Relaxed surfaces of LiTaWO6 (P-421m)

Miller indices refer to the conventional cell with roughly a = 4.7 Å, c = 9.3 Å. A slab's termination, or an adsorbate's site, needn't be the most stable one. Unless it was free, the lattice is the bulk crystal's, which may come from another functional.

A (001) slab (4 Li, 24 O, 4 Ta and 4 W atoms), relaxed in r2SCAN:
36
Lattice="4.673 0 0 0 4.673 0 0 0 32.0361" pbc="T T F"
Li 2.336 0 7.693
O 0.958 1.379 7.714
O 3.715 3.294 7.714
W 0 2.336 8.803
O 3.334 0.997 9.236
O 1.339 3.675 9.236
Ta 2.336 0 10.548
O 0.92 1.417 10.626
O 3.753 3.256 10.626
O 3.257 0.92 12.105
O 1.416 3.753 12.105
Ta 0 2.336 12.189
O 1.003 1.333 13.485
O 3.67 3.34 13.485
W 2.336 0 13.9
O 3.275 0.939 15.032
O 1.398 3.734 15.032
Li 0 2.336 15.278
Li 2.336 0 16.758
O 0.939 1.398 17.004
O 3.734 3.275 17.004
W 0 2.336 18.136
O 3.34 1.003 18.552
O 1.333 3.67 18.552
Ta 2.336 0 19.847
O 0.92 1.416 19.931
O 3.753 3.257 19.931
O 3.256 0.92 21.41
O 1.417 3.753 21.41
Ta 0 2.336 21.488
O 0.997 1.339 22.8
O 3.675 3.334 22.8
W 2.336 0 23.233
O 3.294 0.958 24.323
Li 0 2.336 24.343
O 1.379 3.715 24.323

A (110) slab (8 Li, 48 O, 8 Ta and 8 W atoms), relaxed in r2SCAN:
72
Lattice="6.6086 0 0 0 9.3015 0 0 0 27.6465" pbc="T T F"
O 1.652 7.172 7.23
O 1.652 3.647 7.285
O 1.652 0.738 7.543
Li 1.652 5.448 7.986
W 1.652 2.449 8.527
Ta 1.652 8.403 8.472
O 3.608 2.085 8.597
O 6.305 2.085 8.597
O 3.75 8.528 8.606
O 6.163 8.528 8.606
O 3.652 5.787 8.692
O 6.261 5.787 8.692
Ta 4.956 0.839 9.013
Li 4.956 3.967 8.952
W 4.956 6.894 9.066
O 1.652 3.441 9.985
O 1.652 0.716 10.124
O 1.652 7.259 10.174
O 4.956 0.724 10.845
O 4.956 3.598 10.854
O 4.956 7.12 10.855
Li 1.652 3.916 11.94
W 1.652 6.782 11.949
Ta 1.652 0.834 11.954
O 0.325 5.647 12.039
O 2.979 5.647 12.039
O 0.223 2.112 12.192
O 3.081 2.112 12.192
O 0.334 8.567 12.168
O 2.97 8.567 12.168
W 4.956 2.55 12.257
Li 4.956 5.414 12.347
Ta 4.956 8.466 12.412
O 4.956 0.746 13.463
O 4.956 3.729 13.533
O 4.956 7.129 13.676
O 1.652 7.129 13.97
O 1.652 3.729 14.114
O 1.652 0.746 14.183
Ta 1.652 8.466 15.235
Li 1.652 5.414 15.3
W 1.652 2.55 15.39
O 3.528 2.112 15.455
O 6.385 2.112 15.455
O 3.639 8.567 15.478
O 6.274 8.567 15.478
O 3.629 5.647 15.608
O 6.284 5.647 15.608
Ta 4.956 0.834 15.693
Li 4.956 3.916 15.707
W 4.956 6.782 15.697
O 1.652 0.724 16.802
O 1.652 3.598 16.792
O 1.652 7.12 16.792
O 4.956 0.716 17.523
O 4.956 7.259 17.473
O 4.956 3.441 17.662
Ta 1.652 0.839 18.633
W 1.652 6.894 18.58
Li 1.652 3.967 18.694
O 0.303 2.085 19.049
O 3.001 2.085 19.049
O 0.347 5.787 18.954
O 2.957 5.787 18.954
O 0.446 8.528 19.04
O 2.858 8.528 19.04
W 4.956 2.449 19.119
Ta 4.956 8.403 19.174
Li 4.956 5.448 19.661
O 4.956 0.738 20.104
O 4.956 3.647 20.362
O 4.956 7.172 20.417

A (100) slab (6 Li, 36 O, 6 Ta and 6 W atoms), relaxed in r2SCAN:
54
Lattice="4.673 0 0 0 9.3015 0 0 0 28.5861" pbc="T T F"
O 3.069 1.962 7.33
O 3.373 5.673 7.445
O 2.603 8.399 7.408
Li 3.433 3.767 7.768
W 2.531 6.816 8.444
Ta 2.418 0.77 8.471
O 1.16 5.871 8.959
O 1.165 1.988 9.324
O 1.235 8.538 9.403
O 3.715 3.636 9.747
O 3.677 0.671 9.865
O 3.608 7.072 9.91
Li 0.038 5.371 10.639
W 4.666 2.509 10.689
Ta 0.079 8.425 10.864
O 0.962 3.642 11.596
O 0.894 0.704 11.713
O 1.02 7.1 11.806
O 3.334 2.107 12.063
O 3.3 5.588 12.23
O 3.222 8.528 12.246
Ta 2.386 0.828 13.115
Li 2.349 3.888 13.053
W 2.382 6.737 13.163
O 1.342 2.137 14.081
O 1.405 5.639 14.1
O 1.401 8.559 14.056
O 3.738 0.743 14.53
O 3.742 3.662 14.486
O 3.679 7.165 14.505
W 0.046 2.564 15.423
Li 0.013 5.414 15.533
Ta 0.049 8.474 15.472
O 0.886 0.774 16.34
O 0.963 3.714 16.356
O 0.998 7.194 16.523
O 3.356 2.202 16.78
O 3.23 8.597 16.873
O 3.299 5.659 16.991
Ta 2.415 0.876 17.723
Li 2.374 3.931 17.947
W 2.329 6.792 17.898
O 1.271 2.23 18.676
O 1.34 8.63 18.721
O 1.379 5.665 18.839
O 3.572 0.763 19.183
O 3.502 7.314 19.262
O 3.497 3.43 19.627
W 0.195 2.486 20.142
Ta 0.081 8.531 20.115
Li 1.096 5.534 20.818
O 1.036 3.629 21.141
O 0.266 0.903 21.178
O 0.733 7.339 21.256

A (102) slab (8 Li, 48 O, 8 Ta and 8 W atoms), relaxed in r2SCAN:
72
Lattice="4.673 0 0 0 13.1857 0 0 0 27.5624" pbc="T T F"
O 3.592 4.146 7.346
O 4.445 11.035 7.301
O 1.206 8.372 7.479
Li 4.583 12.971 7.733
O 3.251 1.113 8.077
O 1.189 5.597 8.13
W 0.156 9.628 8.271
O 1.022 2.714 8.723
Ta 4.495 4.257 8.805
Ta 2.137 7.011 8.763
O 3.344 8.731 8.752
O 1.107 0.042 9.308
W 2.191 1.435 9.414
O 3.615 6.068 9.51
O 0.907 10.263 9.72
O 3.184 3.359 10.094
O 1.187 7.473 10.24
Li 0.174 11.9 10.509
O 3.45 0.786 10.767
O 0.88 4.896 10.854
Li 2.203 9.306 10.976
O 1.233 2.099 11.377
O 3.196 11.209 11.402
W 4.54 6.583 11.539
O 3.614 8.079 11.558
Ta 2.172 3.784 11.775
O 3.248 5.413 12.166
O 0.911 12.603 12.169
Ta 4.484 1.006 12.344
O 1.286 9.903 12.684
O 3.622 2.753 12.826
W 2.248 11.359 12.872
O 0.835 6.848 12.96
O 3.146 0.065 13.463
O 1.219 4.018 13.47
Li 4.556 8.767 13.472
O 0.81 1.466 14.099
Li 2.22 5.949 14.091
O 3.556 10.698 14.093
O 3.172 7.868 14.603
W 4.584 3.357 14.691
O 1.285 11.963 14.736
O 3.622 4.813 14.878
Ta 2.148 0.524 15.219
O 3.248 2.113 15.393
O 0.911 9.303 15.397
Ta 4.508 10.932 15.787
O 1.277 6.637 16.004
W 2.203 8.133 16.023
O 0.86 3.507 16.161
O 3.569 12.617 16.185
Li 4.54 5.41 16.587
O 3.217 9.82 16.708
O 1.114 0.744 16.796
Li 2.511 2.816 17.054
O 3.523 7.243 17.322
O 0.847 11.357 17.468
O 3.243 4.453 17.842
W 4.527 0.095 18.148
O 1.279 8.648 18.052
O 3.443 1.489 18.255
O 1.008 5.985 18.81
Ta 4.473 7.705 18.799
Ta 2.158 10.459 18.758
O 3.359 12.002 18.839
W 2.493 5.088 19.291
O 3.525 9.12 19.432
O 0.915 0.417 19.485
Li 2.246 1.746 19.83
O 3.543 6.344 20.083
O 1.255 10.57 20.216
O 2.109 3.681 20.261
